Relaxed surfaces of Re4CN (P-6m2)

Miller indices refer to the conventional cell with roughly a = 2.8 Å, c = 9.8 Å. A slab's termination, or an adsorbate's site, needn't be the most stable one. Unless it was free, the lattice is the bulk crystal's, which may come from another functional.

A (0001) slab (4 C, 4 N and 16 Re atoms), relaxed in PBEsol:
24
Lattice="2.8362 0 0 0 4.9125 0 0 0 34.0581" pbc="T T F"
N 1.418 4.181 7.574
Re 0 3.248 8.596
Re 1.418 0.84 8.676
Re 1.418 4.095 10.747
Re 0 1.622 10.776
C 0 3.266 12.122
C 1.418 0.805 12.152
Re 0 1.629 13.548
Re 1.418 4.084 13.529
Re 1.418 0.809 15.625
Re 0 3.269 15.628
N 0 1.631 17.039
N 1.418 4.087 17.019
Re 1.418 0.813 18.43
Re 0 3.265 18.433
Re 0 1.628 20.529
Re 1.418 4.085 20.51
C 1.418 0.81 21.936
C 0 3.261 21.906
Re 0 1.638 23.311
Re 1.418 4.078 23.282
Re 0 3.296 25.382
Re 1.418 0.792 25.462
N 0 1.725 26.484

A (0001) slab (2 C, 2 N and 8 Re atoms), relaxed in PBEsol with the first 6 atoms held:
12
Lattice="2.8362 0 0 -1.4181 2.4563 0 0 0 32.6561" pbc="T T F"
C 1.418 0.819 12.145
Re 0 1.638 13.528
Re 1.418 0.819 15.627
N 0 1.638 17.029
Re 1.418 0.819 18.431
Re 0 1.638 20.53
N 0 1.638 7.453
Re 1.418 0.819 8.566
Re 0 1.638 10.752
C 1.418 0.819 21.903
Re 0 1.638 23.305
Re 1.418 0.819 25.352
